Relaxed structures from a DFT study of B at the Σ5 (310)[001] symmetric tilt grain boundary in fcc Ir

They can include metastable forms and reference structures, such as a clean host or a free molecule. Learned potentials proposed many of the starting structures, and made any amorphous part.

A periodic cell (BIr176), relaxed in r2SCAN with the first 24 atoms held:
177
Lattice="7.69 6.0794 0 -7.69 6.0794 0 0 0 27.5599" pbc="T T T"
Ir -0.961 2.527 0.591
Ir 2.884 2.526 0.591
Ir -0.961 8.606 0.591
Ir 2.884 8.606 0.591
Ir -6.729 6.672 1.089
Ir -2.884 6.672 1.089
Ir 0.961 6.672 1.089
Ir 4.806 6.672 1.089
Ir -4.806 4.866 1.811
Ir -0.961 4.866 1.811
Ir 2.884 4.866 1.811
Ir -0.961 10.945 1.811
Ir -0.961 1.826 25.749
Ir -4.806 7.905 25.749
Ir -0.961 7.905 25.749
Ir 2.884 7.905 25.749
Ir -2.884 3.633 26.471
Ir 0.961 3.632 26.471
Ir -2.884 9.712 26.471
Ir 0.961 9.712 26.471
Ir -4.806 5.566 26.968
Ir -0.961 5.566 26.968
Ir 2.884 5.566 26.968
Ir 6.729 5.566 26.968
Ir -2.883 3.017 2.311
Ir 0.962 3.018 2.311
Ir -2.883 9.098 2.311
Ir 0.962 9.097 2.312
Ir -0.96 1.223 2.91
Ir -4.806 7.302 2.911
Ir -0.963 7.302 2.909
Ir 2.884 7.302 2.908
Ir -6.73 5.449 3.536
Ir -2.886 5.449 3.536
Ir 0.959 5.449 3.537
Ir 4.805 5.448 3.537
Ir -0.963 3.636 4.184
Ir 2.881 3.636 4.183
Ir -0.964 9.716 4.184
Ir 2.882 9.714 4.184
Ir 0.961 1.824 4.75
Ir 0.96 7.903 4.746
Ir 4.806 7.903 4.746
Ir -2.885 7.903 4.75
Ir -4.807 6.073 5.352
Ir -0.962 6.073 5.351
Ir 2.883 6.072 5.352
Ir 6.728 6.073 5.351
Ir -2.885 4.258 5.969
Ir 0.959 4.256 5.971
Ir 4.804 4.256 5.971
Ir 0.959 10.337 5.968
Ir -0.963 2.415 6.598
Ir 2.881 2.412 6.597
Ir -0.963 8.494 6.598
Ir 2.882 8.498 6.591
Ir -6.733 6.697 7.167
Ir -2.884 6.697 7.167
Ir 0.959 6.698 7.166
Ir 4.805 6.699 7.166
Ir -4.808 4.857 7.79
Ir -0.962 4.856 7.792
Ir 2.882 4.856 7.792
Ir -0.965 10.935 7.792
Ir -2.891 3.039 8.404
Ir 0.956 3.042 8.416
Ir -2.886 9.121 8.415
Ir 0.962 9.118 8.404
Ir -0.962 1.211 9.017
Ir -4.81 7.291 9.018
Ir -0.967 7.291 9.018
Ir 2.88 7.294 8.997
Ir -6.731 5.477 9.583
Ir -2.886 5.477 9.583
Ir 0.956 5.479 9.581
Ir 4.806 5.479 9.581
Ir -0.981 3.66 10.217
Ir 2.881 3.659 10.196
Ir -0.947 9.738 10.216
Ir 2.882 9.728 10.222
Ir 0.958 1.803 10.853
Ir -2.889 7.882 10.854
Ir 0.963 7.888 10.853
Ir 4.796 7.888 10.854
Ir -4.811 6.056 11.427
Ir -0.972 6.094 11.458
Ir 2.879 6.106 11.469
Ir 6.729 6.093 11.457
Ir -2.889 4.247 11.961
Ir 0.933 4.257 11.967
Ir 4.824 4.258 11.967
Ir 0.956 10.327 11.961
Ir -0.956 2.446 12.676
Ir 2.879 2.415 12.713
Ir -0.974 8.526 12.676
Ir 2.88 8.547 12.692
B 2.879 4.522 13.028
Ir -6.721 6.582 13.183
Ir -2.899 6.583 13.183
Ir 0.927 6.629 13.196
Ir 4.834 6.63 13.196
Ir -2.884 3.541 14.37
Ir 0.945 3.534 14.395
Ir -2.87 9.613 14.395
Ir 0.96 9.62 14.37
Ir -4.809 5.471 14.873
Ir -0.966 5.478 14.879
Ir 2.881 5.477 14.862
Ir 6.728 5.478 14.879
Ir 0.955 1.197 15.596
Ir -2.885 7.276 15.596
Ir 0.962 7.287 15.612
Ir 4.797 7.287 15.612
Ir 2.881 3.034 16.133
Ir -0.964 3.055 16.107
Ir -0.964 9.134 16.107
Ir 2.881 9.132 16.104
Ir -2.888 4.846 16.7
Ir 0.963 4.855 16.716
Ir 4.798 4.855 16.716
Ir 0.959 10.925 16.7
Ir -4.809 6.696 17.326
Ir -0.963 6.7 17.329
Ir 6.726 6.701 17.329
Ir 2.881 6.729 17.366
Ir -2.884 2.437 17.98
Ir 0.96 2.434 17.975
Ir -2.884 8.513 17.974
Ir 0.96 8.517 17.979
Ir -4.809 4.249 18.545
Ir -0.962 4.25 18.545
Ir 2.881 4.252 18.545
Ir -0.966 10.329 18.545
Ir -6.732 6.078 19.145
Ir -2.886 6.078 19.145
Ir 0.959 6.082 19.152
Ir 4.803 6.082 19.151
Ir -0.962 1.816 19.766
Ir -4.807 7.894 19.764
Ir -0.962 7.895 19.766
Ir 2.883 7.905 19.791
Ir -2.883 3.661 20.393
Ir 0.959 3.658 20.391
Ir -2.885 9.738 20.391
Ir 0.957 9.74 20.393
Ir -4.807 5.455 20.961
Ir -0.962 5.455 20.964
Ir 2.883 5.455 20.965
Ir 6.728 5.454 20.964
Ir 0.959 1.216 21.587
Ir -2.885 7.295 21.587
Ir 0.958 7.297 21.593
Ir 4.806 7.297 21.594
Ir -0.961 3.032 22.208
Ir 2.884 3.031 22.205
Ir -0.962 9.112 22.208
Ir 2.884 9.111 22.206
Ir -2.885 4.864 22.811
Ir 0.961 4.862 22.81
Ir 4.806 4.862 22.81
Ir 0.962 10.943 22.811
Ir -4.808 6.676 23.376
Ir -0.964 6.675 23.377
Ir 2.882 6.675 23.379
Ir 6.728 6.676 23.377
Ir -2.884 2.41 24.026
Ir 0.961 2.409 24.023
Ir -2.884 8.488 24.023
Ir 0.961 8.489 24.025
Ir -4.806 4.261 24.647
Ir -0.961 4.262 24.649
Ir 2.885 4.26 24.648
Ir -0.96 10.341 24.649
Ir -6.727 6.056 25.248
Ir -2.884 6.056 25.248
Ir 0.962 6.056 25.248
Ir 4.807 6.056 25.247

A periodic cell (BIr176), relaxed in r2SCAN with the first 24 atoms held:
177
Lattice="7.69 6.0794 0 -7.69 6.0794 0 0 0 27.5599" pbc="T T T"
Ir -0.961 2.527 0.591
Ir 2.884 2.526 0.591
Ir -0.961 8.606 0.591
Ir 2.884 8.606 0.591
Ir -6.729 6.672 1.089
Ir -2.884 6.672 1.089
Ir 0.961 6.672 1.089
Ir 4.806 6.672 1.089
Ir -4.806 4.866 1.811
Ir -0.961 4.866 1.811
Ir 2.884 4.866 1.811
Ir -0.961 10.945 1.811
Ir -0.961 1.826 25.749
Ir -4.806 7.905 25.749
Ir -0.961 7.905 25.749
Ir 2.884 7.905 25.749
Ir -2.884 3.633 26.471
Ir 0.961 3.632 26.471
Ir -2.884 9.712 26.471
Ir 0.961 9.712 26.471
Ir -4.806 5.566 26.968
Ir -0.961 5.566 26.968
Ir 2.884 5.566 26.968
Ir 6.729 5.566 26.968
Ir -2.883 3.018 2.31
Ir 0.962 3.018 2.311
Ir -2.883 9.097 2.311
Ir 0.963 9.098 2.31
Ir -0.962 1.223 2.909
Ir -4.806 7.3 2.909
Ir -0.961 7.303 2.909
Ir 2.884 7.302 2.91
Ir -6.73 5.449 3.535
Ir -2.885 5.449 3.535
Ir 0.959 5.451 3.533
Ir 4.805 5.451 3.533
Ir -0.963 3.636 4.18
Ir 2.882 3.636 4.179
Ir -0.963 9.716 4.18
Ir 2.882 9.716 4.183
Ir 0.96 1.823 4.747
Ir -2.884 7.903 4.747
Ir 0.96 7.905 4.748
Ir 4.806 7.904 4.748
Ir -0.961 6.072 5.349
Ir 2.883 6.075 5.348
Ir 6.727 6.072 5.349
Ir -4.807 6.072 5.352
Ir -2.885 4.256 5.97
Ir 0.962 4.258 5.964
Ir 4.802 4.258 5.964
Ir 0.959 10.336 5.969
Ir -0.962 2.419 6.593
Ir 2.882 2.415 6.586
Ir -0.963 8.498 6.593
Ir 2.882 8.494 6.594
Ir -6.733 6.698 7.162
Ir -2.883 6.698 7.162
Ir 0.957 6.7 7.167
Ir 4.807 6.7 7.166
Ir -4.808 4.856 7.789
Ir -0.963 4.856 7.788
Ir 2.883 4.858 7.778
Ir -0.963 10.936 7.788
Ir -2.886 3.039 8.409
Ir 0.961 3.044 8.406
Ir -2.889 9.123 8.406
Ir 0.959 9.119 8.408
Ir -0.965 1.211 9.006
Ir -4.809 7.305 9.002
Ir -0.963 7.291 9.005
Ir 2.881 7.293 9.015
Ir -6.73 5.48 9.586
Ir -2.886 5.481 9.586
Ir 0.968 5.479 9.572
Ir 4.796 5.479 9.572
Ir -0.961 3.666 10.22
Ir 2.882 3.668 10.217
Ir -0.966 9.746 10.22
Ir 2.881 9.727 10.232
Ir 0.956 1.825 10.834
Ir -2.886 7.904 10.834
Ir 0.963 7.887 10.855
Ir 4.799 7.887 10.854
Ir -4.809 6.046 11.355
Ir -0.954 6.099 11.419
Ir 6.713 6.099 11.419
Ir 2.88 6.099 11.461
Ir -2.869 4.231 11.959
Ir 0.937 4.255 11.956
Ir 4.821 4.256 11.956
Ir 0.938 10.31 11.958
Ir -0.965 2.437 12.672
Ir 2.879 2.673 12.742
Ir -0.963 8.516 12.672
Ir 2.881 8.518 12.691
Ir -6.839 6.556 13.21
Ir -2.778 6.556 13.211
Ir 0.951 6.587 13.189
Ir 4.811 6.587 13.189
B -4.809 6.795 13.382
Ir -2.888 3.539 14.376
Ir 0.933 3.566 14.385
Ir -2.857 9.644 14.385
Ir 0.964 9.618 14.376
Ir -0.96 5.472 14.905
Ir 2.881 5.487 14.874
Ir 6.722 5.471 14.905
Ir -4.809 5.467 14.962
Ir 0.929 1.222 15.631
Ir -2.86 7.301 15.632
Ir 0.96 7.282 15.6
Ir 4.8 7.282 15.6
Ir -0.972 3.057 16.116
Ir 2.881 3.065 16.102
Ir -0.956 9.136 16.117
Ir 2.881 9.08 16.13
Ir -2.893 4.846 16.709
Ir 0.959 4.849 16.713
Ir 4.803 4.848 16.712
Ir 0.964 10.925 16.709
Ir -4.808 6.722 17.345
Ir -0.955 6.7 17.343
Ir 2.881 6.684 17.339
Ir 6.718 6.701 17.342
Ir -2.886 2.432 17.983
Ir 0.962 2.441 17.986
Ir -2.886 8.521 17.987
Ir 0.962 8.511 17.983
Ir -4.808 4.247 18.548
Ir -0.965 4.247 18.554
Ir 2.881 4.249 18.556
Ir -0.962 10.327 18.553
Ir -6.73 6.08 19.152
Ir -2.887 6.08 19.152
Ir 0.958 6.076 19.155
Ir 4.805 6.076 19.155
Ir -0.962 1.816 19.772
Ir -4.807 7.897 19.778
Ir -0.962 7.895 19.772
Ir 2.883 7.892 19.77
Ir -2.885 3.656 20.395
Ir 0.961 3.657 20.402
Ir -2.887 9.737 20.402
Ir 0.959 9.736 20.395
Ir -4.807 5.45 20.966
Ir -0.963 5.453 20.966
Ir 2.883 5.454 20.97
Ir 6.729 5.453 20.966
Ir 0.961 1.216 21.593
Ir -2.886 7.295 21.593
Ir 0.959 7.295 21.592
Ir 4.806 7.295 21.592
Ir -0.96 3.032 22.211
Ir 2.884 3.033 22.214
Ir -0.962 9.111 22.21
Ir 2.884 9.111 22.209
Ir -2.884 4.862 22.812
Ir 0.961 4.864 22.816
Ir 4.807 4.864 22.816
Ir 0.961 10.941 22.812
Ir -4.808 6.674 23.379
Ir -0.964 6.675 23.379
Ir 2.882 6.676 23.379
Ir 6.728 6.675 23.379
Ir -2.884 2.408 24.025
Ir 0.961 2.409 24.025
Ir -2.884 8.488 24.025
Ir 0.961 8.488 24.025
Ir -4.806 4.261 24.65
Ir -0.961 4.261 24.651
Ir 2.885 4.262 24.651
Ir -0.961 10.341 24.65
Ir -6.728 6.056 25.249
Ir -2.883 6.056 25.248
Ir 0.962 6.058 25.25
Ir 4.807 6.057 25.251

A periodic cell (BIr176), relaxed in r2SCAN with the first 24 atoms held:
177
Lattice="7.69 6.0794 0 -7.69 6.0794 0 0 0 27.5599" pbc="T T T"
Ir -0.961 2.527 0.591
Ir 2.884 2.526 0.591
Ir -0.961 8.606 0.591
Ir 2.884 8.606 0.591
Ir -6.729 6.672 1.089
Ir -2.884 6.672 1.089
Ir 0.961 6.672 1.089
Ir 4.806 6.672 1.089
Ir -4.806 4.866 1.811
Ir -0.961 4.866 1.811
Ir 2.884 4.866 1.811
Ir -0.961 10.945 1.811
Ir -0.961 1.826 25.749
Ir -4.806 7.905 25.749
Ir -0.961 7.905 25.749
Ir 2.884 7.905 25.749
Ir -2.884 3.633 26.471
Ir 0.961 3.632 26.471
Ir -2.884 9.712 26.471
Ir 0.961 9.712 26.471
Ir -4.806 5.566 26.968
Ir -0.961 5.566 26.968
Ir 2.884 5.566 26.968
Ir 6.729 5.566 26.968
Ir -2.883 3.012 2.31
Ir 0.962 3.011 2.31
Ir -2.882 9.09 2.311
Ir 0.961 9.089 2.311
Ir -0.961 1.214 2.909
Ir -4.807 7.294 2.909
Ir -0.961 7.29 2.915
Ir 2.884 7.294 2.909
Ir -6.731 5.438 3.536
Ir -2.887 5.437 3.534
Ir 0.962 5.437 3.533
Ir 4.805 5.438 3.536
Ir -0.962 3.622 4.179
Ir 2.883 3.622 4.177
Ir -0.963 9.701 4.18
Ir 2.881 9.701 4.177
Ir 0.959 1.807 4.747
Ir -2.887 7.888 4.747
Ir 0.962 7.888 4.747
Ir 4.807 7.887 4.747
Ir -4.808 6.051 5.348
Ir -0.962 6.055 5.348
Ir 2.884 6.052 5.348
Ir 6.728 6.051 5.349
Ir -2.886 4.232 5.967
Ir 0.959 4.232 5.967
Ir 4.802 4.232 5.968
Ir 0.961 10.311 5.968
Ir -0.964 2.384 6.596
Ir 2.876 2.391 6.588
Ir -0.963 8.469 6.589
Ir 2.888 8.471 6.589
Ir -6.73 6.668 7.167
Ir -2.89 6.673 7.163
Ir 0.964 6.673 7.162
Ir 4.804 6.668 7.167
Ir -4.807 4.824 7.792
Ir -0.963 4.836 7.752
Ir 2.881 4.824 7.791
Ir -0.964 10.904 7.794
Ir -2.88 3.006 8.407
Ir 0.95 3.006 8.407
Ir -2.888 9.085 8.4
Ir 0.959 9.085 8.4
Ir -0.964 1.171 9.005
Ir -4.796 7.249 8.99
Ir -0.965 7.249 9.007
Ir 2.868 7.249 8.991
Ir -6.73 5.437 9.58
Ir -2.864 5.423 9.566
Ir 0.937 5.423 9.566
Ir 4.802 5.437 9.58
Ir 2.873 3.607 10.215
Ir -0.965 9.675 10.211
Ir 2.889 9.686 10.215
Ir -0.963 3.633 10.278
Ir -2.884 7.832 10.846
Ir 0.956 7.832 10.846
Ir 0.963 1.767 10.878
Ir 4.797 7.846 10.879
Ir -4.789 6.046 11.41
Ir 2.857 6.046 11.411
Ir -0.967 6.041 11.464
Ir 6.725 6.01 11.455
B -0.965 2.16 11.816
Ir 4.797 4.175 11.928
Ir 0.958 10.253 11.928
Ir -2.942 4.232 11.97
Ir 1.011 4.231 11.972
Ir 2.88 2.394 12.69
Ir -0.965 8.478 12.68
Ir 2.881 8.474 12.691
Ir -6.607 6.426 13.195
Ir 4.679 6.427 13.195
Ir -2.888 6.561 13.194
Ir 0.958 6.563 13.194
Ir -0.964 1.851 13.859
Ir -2.933 3.647 14.381
Ir 1.006 3.646 14.382
Ir -2.888 9.662 14.365
Ir 0.964 9.662 14.364
Ir -4.813 5.536 14.93
Ir 2.883 5.536 14.928
Ir 6.726 5.473 14.874
Ir -0.964 5.556 14.874
Ir 0.979 1.278 15.562
Ir -2.886 7.33 15.596
Ir 0.957 7.33 15.596
Ir 4.78 7.358 15.562
Ir 2.892 3.095 16.119
Ir -0.966 3.16 16.118
Ir -0.964 9.167 16.103
Ir 2.869 9.174 16.118
Ir -2.884 4.904 16.731
Ir 0.956 4.905 16.73
Ir 4.807 4.893 16.71
Ir 0.954 10.972 16.711
Ir -4.806 6.742 17.336
Ir -0.964 6.727 17.343
Ir 2.879 6.743 17.337
Ir 6.726 6.744 17.336
Ir -2.883 2.477 17.978
Ir 0.959 2.478 17.978
Ir -2.883 8.556 17.972
Ir 0.959 8.557 17.973
Ir -4.812 4.289 18.549
Ir 2.885 4.29 18.548
Ir -0.964 10.363 18.542
Ir -0.964 4.281 18.573
Ir -6.735 6.116 19.143
Ir 4.807 6.116 19.143
Ir -2.876 6.113 19.167
Ir 0.949 6.113 19.167
Ir -0.962 1.847 19.767
Ir -4.808 7.926 19.767
Ir -0.962 7.93 19.769
Ir 2.884 7.926 19.767
Ir -2.886 3.686 20.396
Ir 0.96 3.686 20.396
Ir -2.887 9.765 20.392
Ir 0.961 9.764 20.392
Ir -4.809 5.48 20.962
Ir -0.962 5.489 20.983
Ir 2.885 5.481 20.962
Ir 6.728 5.477 20.961
Ir 0.96 1.238 21.589
Ir -2.888 7.322 21.594
Ir 0.963 7.322 21.594
Ir 4.805 7.316 21.589
Ir -0.961 3.05 22.207
Ir 2.884 3.054 22.21
Ir -0.96 9.131 22.209
Ir 2.884 9.133 22.211
Ir -2.883 4.88 22.812
Ir 0.96 4.881 22.812
Ir 4.806 4.879 22.81
Ir 0.961 10.958 22.81
Ir -4.807 6.69 23.377
Ir -0.963 6.691 23.384
Ir 2.882 6.69 23.377
Ir 6.727 6.689 23.375
Ir -2.884 2.42 24.024
Ir 0.961 2.42 24.023
Ir -2.884 8.502 24.029
Ir 0.961 8.502 24.029
Ir -0.96 10.35 24.65
Ir -4.806 4.27 24.651
Ir -0.96 4.268 24.651
Ir 2.885 4.269 24.651
Ir -6.728 6.064 25.247
Ir -2.883 6.063 25.25
Ir 0.963 6.063 25.249
Ir 4.807 6.063 25.248

A periodic cell (BIr176), relaxed in r2SCAN with the first 24 atoms held:
177
Lattice="7.69 6.0794 0 -7.69 6.0794 0 0 0 27.5599" pbc="T T T"
Ir -0.961 2.527 0.591
Ir 2.884 2.526 0.591
Ir -0.961 8.606 0.591
Ir 2.884 8.606 0.591
Ir -6.729 6.672 1.089
Ir -2.884 6.672 1.089
Ir 0.961 6.672 1.089
Ir 4.806 6.672 1.089
Ir -4.806 4.866 1.811
Ir -0.961 4.866 1.811
Ir 2.884 4.866 1.811
Ir -0.961 10.945 1.811
Ir -0.961 1.826 25.749
Ir -4.806 7.905 25.749
Ir -0.961 7.905 25.749
Ir 2.884 7.905 25.749
Ir -2.884 3.633 26.471
Ir 0.961 3.632 26.471
Ir -2.884 9.712 26.471
Ir 0.961 9.712 26.471
Ir -4.806 5.566 26.968
Ir -0.961 5.566 26.968
Ir 2.884 5.566 26.968
Ir 6.729 5.566 26.968
Ir -2.883 3.012 2.31
Ir 0.962 3.01 2.311
Ir -2.883 9.091 2.31
Ir 0.962 9.091 2.309
Ir -0.961 1.214 2.909
Ir -4.806 7.293 2.909
Ir -0.962 7.294 2.908
Ir 2.885 7.294 2.908
Ir -6.73 5.436 3.536
Ir -2.885 5.437 3.537
Ir 0.96 5.438 3.532
Ir 4.804 5.437 3.537
Ir -0.963 3.621 4.18
Ir 2.882 3.62 4.18
Ir -0.963 9.7 4.179
Ir 2.882 9.7 4.179
Ir 0.961 1.805 4.748
Ir -2.885 7.885 4.747
Ir 0.961 7.888 4.742
Ir 4.806 7.884 4.747
Ir -0.96 6.05 5.349
Ir -4.808 6.051 5.349
Ir 2.881 6.05 5.349
Ir 6.728 6.051 5.349
Ir -2.886 4.232 5.966
Ir 0.959 4.23 5.966
Ir 4.805 4.232 5.966
Ir 0.959 10.31 5.967
Ir -0.963 2.386 6.591
Ir 2.881 2.385 6.591
Ir -0.964 8.467 6.591
Ir 2.883 8.467 6.591
Ir -6.73 6.665 7.162
Ir -2.889 6.67 7.165
Ir 0.959 6.671 7.151
Ir 4.807 6.67 7.165
Ir -4.807 4.821 7.786
Ir -0.963 4.825 7.781
Ir 2.883 4.825 7.78
Ir -0.964 10.901 7.785
Ir -2.888 3.002 8.405
Ir 0.958 3.008 8.408
Ir -2.886 9.081 8.405
Ir 0.958 9.08 8.403
Ir -0.964 1.171 9.016
Ir -4.809 7.251 9.016
Ir -0.963 7.256 9.006
Ir 2.88 7.256 9.006
Ir -6.731 5.432 9.585
Ir -2.884 5.439 9.575
Ir 0.959 5.439 9.559
Ir 4.802 5.439 9.574
Ir -0.979 3.637 10.201
Ir 2.897 3.636 10.2
Ir -0.966 9.692 10.214
Ir 2.884 9.693 10.214
Ir 0.957 1.751 10.79
Ir -2.893 7.837 10.857
Ir 0.958 7.83 10.851
Ir 4.808 7.837 10.858
Ir -4.8 6.006 11.434
Ir -0.965 6.05 11.439
Ir 2.878 6.049 11.439
Ir 6.713 6.005 11.434
Ir -2.889 4.2 11.943
Ir 4.802 4.2 11.943
Ir 0.956 4.273 11.927
Ir 0.957 10.239 11.918
Ir -0.963 8.471 12.697
Ir 2.879 8.47 12.698
Ir -1.11 2.396 12.763
Ir 3.025 2.396 12.764
B 0.958 2.338 12.871
Ir -6.731 6.396 13.242
Ir -2.87 6.518 13.186
Ir 4.786 6.517 13.187
Ir 0.958 6.555 13.197
Ir -2.903 3.609 14.384
Ir 0.962 3.719 14.417
Ir -2.866 9.688 14.383
Ir 0.961 9.658 14.36
Ir -4.801 5.502 14.905
Ir -0.974 5.541 14.915
Ir 2.892 5.541 14.917
Ir 6.719 5.502 14.905
Ir 0.958 1.265 15.599
Ir -2.89 7.333 15.582
Ir 0.958 7.327 15.601
Ir 4.805 7.333 15.582
Ir -0.964 3.112 16.117
Ir 2.882 3.112 16.118
Ir -0.96 9.176 16.103
Ir 2.877 9.175 16.103
Ir -2.889 4.897 16.717
Ir 4.806 4.897 16.717
Ir 0.958 10.977 16.702
Ir 0.958 4.917 16.772
Ir -4.81 6.749 17.326
Ir -0.969 6.749 17.335
Ir 2.887 6.75 17.336
Ir 6.728 6.749 17.326
Ir -2.881 2.478 17.971
Ir 0.961 2.483 17.977
Ir -2.887 8.557 17.972
Ir 0.961 8.558 17.975
Ir -4.81 4.285 18.546
Ir -0.962 10.364 18.545
Ir -0.964 4.287 18.556
Ir 2.883 4.287 18.556
Ir -6.732 6.114 19.144
Ir -2.89 6.117 19.148
Ir 4.807 6.117 19.148
Ir 0.959 6.128 19.173
Ir -0.961 1.849 19.766
Ir -4.808 7.927 19.767
Ir -0.965 7.931 19.769
Ir 2.887 7.931 19.769
Ir -2.886 3.687 20.395
Ir 0.96 3.688 20.401
Ir -2.885 9.767 20.395
Ir 0.96 9.765 20.394
Ir -4.808 5.48 20.961
Ir -0.964 5.483 20.967
Ir 2.885 5.483 20.967
Ir 6.729 5.481 20.961
Ir 0.96 1.239 21.587
Ir -2.886 7.32 21.591
Ir 0.96 7.322 21.593
Ir 4.806 7.32 21.591
Ir -0.961 3.052 22.207
Ir 2.885 3.052 22.207
Ir -0.96 9.133 22.21
Ir 2.883 9.132 22.21
Ir -2.884 4.88 22.811
Ir 0.961 4.88 22.814
Ir 4.807 4.88 22.811
Ir 0.961 10.96 22.811
Ir -4.808 6.69 23.376
Ir -0.963 6.691 23.379
Ir 2.882 6.691 23.379
Ir 6.727 6.69 23.376
Ir -2.884 2.421 24.026
Ir 0.961 2.42 24.025
Ir -2.884 8.5 24.026
Ir 0.961 8.501 24.027
Ir -4.806 4.27 24.65
Ir -0.96 4.269 24.649
Ir 2.885 4.269 24.649
Ir -0.96 10.349 24.649
Ir -6.727 6.064 25.249
Ir -2.883 6.063 25.248
Ir 0.962 6.063 25.248
Ir 4.807 6.063 25.248

A periodic cell (BIr175), relaxed in r2SCAN with the first 24 atoms held:
176
Lattice="7.69 6.0794 0 -7.69 6.0794 0 0 0 27.5599" pbc="T T T"
Ir -0.961 2.527 0.591
Ir 2.884 2.526 0.591
Ir -0.961 8.606 0.591
Ir 2.884 8.606 0.591
Ir -6.729 6.672 1.089
Ir -2.884 6.672 1.089
Ir 0.961 6.672 1.089
Ir 4.806 6.672 1.089
Ir -4.806 4.866 1.811
Ir -0.961 4.866 1.811
Ir 2.884 4.866 1.811
Ir -0.961 10.945 1.811
Ir -0.961 1.826 25.749
Ir -4.806 7.905 25.749
Ir -0.961 7.905 25.749
Ir 2.884 7.905 25.749
Ir -2.884 3.633 26.471
Ir 0.961 3.632 26.471
Ir -2.884 9.712 26.471
Ir 0.961 9.712 26.471
Ir -4.806 5.566 26.968
Ir -0.961 5.566 26.968
Ir 2.884 5.566 26.968
Ir 6.729 5.566 26.968
Ir -2.882 3.011 2.314
Ir 0.961 3.01 2.314
Ir -2.883 9.092 2.311
Ir 0.961 9.091 2.311
Ir -0.962 1.212 2.917
Ir -4.805 7.295 2.91
Ir -0.961 7.294 2.91
Ir 2.883 7.295 2.91
Ir -6.729 5.438 3.535
Ir -2.886 5.439 3.539
Ir 0.958 5.439 3.538
Ir 4.803 5.438 3.539
Ir -0.965 3.622 4.184
Ir 2.881 3.622 4.182
Ir -0.963 9.704 4.184
Ir 2.882 9.702 4.183
Ir 0.961 1.809 4.749
Ir -2.883 7.887 4.752
Ir 0.958 7.888 4.751
Ir 4.804 7.887 4.755
Ir -4.806 6.052 5.353
Ir -0.963 6.055 5.353
Ir 2.88 6.054 5.352
Ir 6.729 6.051 5.365
Ir -2.886 4.235 5.972
Ir 0.959 4.234 5.972
Ir 4.803 4.235 5.971
Ir 0.959 10.314 5.972
Ir -0.962 2.39 6.598
Ir 2.885 2.392 6.595
Ir -0.963 8.467 6.6
Ir 2.873 8.47 6.595
Ir -6.719 6.679 7.17
Ir -2.884 6.672 7.172
Ir 0.957 6.668 7.17
Ir 4.796 6.675 7.175
Ir -4.814 4.825 7.792
Ir -0.965 4.825 7.793
Ir 2.884 4.824 7.794
Ir -0.96 10.91 7.782
Ir -2.892 3.005 8.407
Ir 0.957 3.006 8.406
Ir -2.882 9.087 8.414
Ir 0.953 9.085 8.427
Ir -0.968 1.181 9.021
Ir -4.805 7.26 9.014
Ir -0.972 7.26 9.041
Ir 2.884 7.253 9.015
Ir -6.736 5.438 9.576
Ir -2.889 5.441 9.585
Ir 0.955 5.443 9.589
Ir 4.809 5.434 9.58
Ir -0.97 3.605 10.22
Ir 2.887 3.617 10.219
Ir -0.987 9.708 10.245
Ir 2.89 9.717 10.209
Ir 0.926 7.828 10.835
Ir 0.958 1.747 10.856
Ir 4.787 7.842 10.863
Ir -2.857 7.851 10.891
Ir -0.984 6.009 11.428
Ir 2.887 6.011 11.436
Ir 6.714 6.032 11.455
Ir -4.798 6.061 11.452
Ir 0.949 4.166 11.914
Ir 0.95 10.325 11.934
Ir -2.897 4.202 11.953
Ir 4.786 4.195 11.972
Ir -0.964 2.396 12.693
Ir 2.902 2.384 12.688
Ir 2.941 8.48 12.741
B 0.771 8.422 12.876
Ir 0.974 6.426 13.215
Ir -6.731 6.548 13.191
Ir -2.878 6.547 13.171
Ir 4.801 6.544 13.191
Ir -2.876 3.587 14.375
Ir 0.959 3.586 14.353
Ir -2.928 9.688 14.356
Ir 0.991 9.771 14.408
Ir -4.791 5.536 14.908
Ir -0.973 5.517 14.867
Ir 2.887 5.508 14.906
Ir 6.716 5.514 14.884
Ir 0.959 1.246 15.589
Ir -2.873 7.341 15.551
Ir 0.96 7.337 15.579
Ir 4.802 7.328 15.589
Ir -0.96 3.096 16.094
Ir 2.865 3.09 16.103
Ir -0.971 9.19 16.067
Ir 2.887 9.186 16.115
Ir -2.883 4.898 16.701
Ir 0.953 4.899 16.694
Ir 4.804 4.893 16.708
Ir 0.96 10.991 16.749
Ir -4.803 6.748 17.323
Ir -0.963 6.749 17.307
Ir 2.878 6.745 17.322
Ir 6.726 6.743 17.327
Ir -2.886 2.478 17.968
Ir 0.963 2.476 17.967
Ir -2.88 8.553 17.955
Ir 0.957 8.559 17.963
Ir -4.808 4.288 18.546
Ir -0.963 4.282 18.536
Ir 2.881 4.285 18.538
Ir -0.964 10.367 18.543
Ir -2.882 6.116 19.136
Ir 0.956 6.114 19.136
Ir 4.801 6.116 19.142
Ir -6.73 6.125 19.167
Ir -0.962 1.85 19.76
Ir -4.801 7.929 19.76
Ir -0.963 7.928 19.753
Ir 2.88 7.927 19.761
Ir -2.885 3.686 20.389
Ir 0.96 3.685 20.388
Ir -2.888 9.765 20.385
Ir 0.961 9.766 20.39
Ir -4.804 5.481 20.96
Ir -0.963 5.48 20.955
Ir 2.881 5.48 20.956
Ir 6.727 5.482 20.959
Ir 0.962 1.242 21.587
Ir -2.884 7.318 21.584
Ir 0.958 7.318 21.582
Ir 4.802 7.319 21.584
Ir -0.96 3.052 22.204
Ir 2.884 3.052 22.205
Ir -0.961 9.131 22.201
Ir 2.884 9.131 22.204
Ir -2.883 4.88 22.807
Ir 0.961 4.88 22.806
Ir 4.805 4.88 22.805
Ir 0.962 10.959 22.808
Ir -4.807 6.691 23.375
Ir -0.963 6.69 23.372
Ir 2.881 6.69 23.373
Ir 6.727 6.69 23.373
Ir -2.884 2.42 24.022
Ir 0.961 2.421 24.023
Ir -2.884 8.5 24.022
Ir 0.96 8.499 24.022
Ir -4.805 4.268 24.646
Ir -0.96 4.269 24.647
Ir 2.884 4.269 24.647
Ir -0.96 10.348 24.646
Ir -6.728 6.062 25.246
Ir -2.883 6.062 25.246
Ir 0.963 6.063 25.246
Ir 4.807 6.062 25.244
